Relaxed structures: La5C

In La5C, every La atom was replaced by Mg, Y or Hf. Each began in the structure of La5C, and the atoms and the lattice relaxed within its symmetry.

La5C (R-3m), relaxed in r2SCAN+D3(BJ) (our DFT code):
{"group": "R-3m", "cell": {"a": 3.7, "c": 48.396}, "sites": [["C", "3b", 0, 0, 0.5], ["La", "3a", 0, 0, 0], ["La", "6c", 0, 0, 0.1969], ["La", "6c", 0, 0, 0.3933]]}

La5C (R-3m), relaxed in rVV10 (our DFT code):
{"group": "R-3m", "cell": {"a": 3.757, "c": 48.366}, "sites": [["C", "3b", 0, 0, 0.5], ["La", "3a", 0, 0, 0], ["La", "6c", 0, 0, 0.1974], ["La", "6c", 0, 0, 0.3949]]}

La5C (R-3m), relaxed in LDA (VASP):
{"group": "R-3m", "cell": {"a": 3.596, "c": 46.789}, "sites": [["C", "3b", 0, 0, 0.5], ["La", "3a", 0, 0, 0], ["La", "6c", 0, 0, 0.1978], ["La", "6c", 0, 0, 0.3932]]}

La5C (R-3m), relaxed in optPBE-vdW (VASP):
{"group": "R-3m", "cell": {"a": 3.743, "c": 48.471}, "sites": [["C", "3b", 0, 0, 0.5], ["La", "3a", 0, 0, 0], ["La", "6c", 0, 0, 0.1971], ["La", "6c", 0, 0, 0.3943]]}

La5C (R-3m), relaxed in HSE06+D3(BJ) (our DFT code):
{"group": "R-3m", "cell": {"a": 3.643, "c": 47.465}, "sites": [["C", "3b", 0, 0, 0.5], ["La", "3a", 0, 0, 0], ["La", "6c", 0, 0, 0.1974], ["La", "6c", 0, 0, 0.3941]]}

La5C (R-3m), relaxed in rev-vdW-DF2 (CP2K):
{"group": "R-3m", "cell": {"a": 3.748, "c": 48.598}, "sites": [["C", "3b", 0, 0, 0.5], ["La", "3a", 0, 0, 0], ["La", "6c", 0, 0, 0.1969], ["La", "6c", 0, 0, 0.3952]]}

Mg5C (R-3m), relaxed in rVV10 (our DFT code):
{"group": "R-3m", "cell": {"a": 3.326, "c": 37.694}, "sites": [["C", "3b", 0, 0, 0.5], ["Mg", "3a", 0, 0, 0], ["Mg", "6c", 0, 0, 0.1954], ["Mg", "6c", 0, 0, 0.4006]]}

Mg5C (R-3m), relaxed in optPBE-vdW (VASP):
{"group": "R-3m", "cell": {"a": 3.342, "c": 37.752}, "sites": [["C", "3b", 0, 0, 0.5], ["Mg", "3a", 0, 0, 0], ["Mg", "6c", 0, 0, 0.195], ["Mg", "6c", 0, 0, 0.401]]}

Y5C (R-3m), relaxed in r2SCAN+D3(BJ) (our DFT code):
{"group": "R-3m", "cell": {"a": 3.581, "c": 45.15}, "sites": [["C", "3b", 0, 0, 0.5], ["Y", "3a", 0, 0, 0], ["Y", "6c", 0, 0, 0.1965], ["Y", "6c", 0, 0, 0.3976]]}

Y5C (R-3m), relaxed in rVV10 (our DFT code):
{"group": "R-3m", "cell": {"a": 3.587, "c": 45.065}, "sites": [["C", "3b", 0, 0, 0.5], ["Y", "3a", 0, 0, 0], ["Y", "6c", 0, 0, 0.197], ["Y", "6c", 0, 0, 0.3974]]}

Y5C (R-3m), relaxed in optPBE-vdW (VASP):
{"group": "R-3m", "cell": {"a": 3.582, "c": 45.128}, "sites": [["C", "3b", 0, 0, 0.5], ["Y", "3a", 0, 0, 0], ["Y", "6c", 0, 0, 0.1968], ["Y", "6c", 0, 0, 0.3972]]}

Hf5C (R-3m), relaxed in rVV10 (our DFT code):
{"group": "R-3m", "cell": {"a": 3.245, "c": 39.027}, "sites": [["C", "3b", 0, 0, 0.5], ["Hf", "3a", 0, 0, 0], ["Hf", "6c", 0, 0, 0.1998], ["Hf", "6c", 0, 0, 0.3981]]}

Hf5C (R-3m), relaxed in LDA (VASP):
{"group": "R-3m", "cell": {"a": 3.164, "c": 38.049}, "sites": [["C", "3b", 0, 0, 0.5], ["Hf", "3a", 0, 0, 0], ["Hf", "6c", 0, 0, 0.1999], ["Hf", "6c", 0, 0, 0.3975]]}

Hf5C (R-3m), relaxed in optPBE-vdW (VASP):
{"group": "R-3m", "cell": {"a": 3.238, "c": 38.959}, "sites": [["C", "3b", 0, 0, 0.5], ["Hf", "3a", 0, 0, 0], ["Hf", "6c", 0, 0, 0.1996], ["Hf", "6c", 0, 0, 0.398]]}

Hf5C (R-3m), relaxed in HSE06+D3(BJ) (our DFT code):
{"group": "R-3m", "cell": {"a": 3.2, "c": 38.47}, "sites": [["C", "3b", 0, 0, 0.5], ["Hf", "3a", 0, 0, 0], ["Hf", "6c", 0, 0, 0.1995], ["Hf", "6c", 0, 0, 0.3982]]}

Hf5C (R-3m), relaxed in rev-vdW-DF2 (CP2K):
{"group": "R-3m", "cell": {"a": 3.225, "c": 38.925}, "sites": [["C", "3b", 0, 0, 0.5], ["Hf", "3a", 0, 0, 0], ["Hf", "6c", 0, 0, 0.199], ["Hf", "6c", 0, 0, 0.3983]]}

Y5C (R-3m), held on the lattice of La5C, relaxed in r2SCAN+D3(BJ) (our DFT code):
{"group": "R-3m", "cell": {"a": 3.7, "c": 48.394}, "sites": [["C", "3b", 0, 0, 0.5], ["Y", "3a", 0, 0, 0], ["Y", "6c", 0, 0, 0.1946], ["Y", "6c", 0, 0, 0.3975]]}

Y5C (R-3m), held on the lattice of La5C, relaxed in rVV10 (our DFT code):
{"group": "R-3m", "cell": {"a": 3.757, "c": 48.371}, "sites": [["C", "3b", 0, 0, 0.5], ["Y", "3a", 0, 0, 0], ["Y", "6c", 0, 0, 0.1947], ["Y", "6c", 0, 0, 0.3969]]}

Y5C (R-3m), held on the lattice of La5C, relaxed in optPBE-vdW (VASP):
{"group": "R-3m", "cell": {"a": 3.742, "c": 48.471}, "sites": [["C", "3b", 0, 0, 0.5], ["Y", "3a", 0, 0, 0], ["Y", "6c", 0, 0, 0.1945], ["Y", "6c", 0, 0, 0.3966]]}
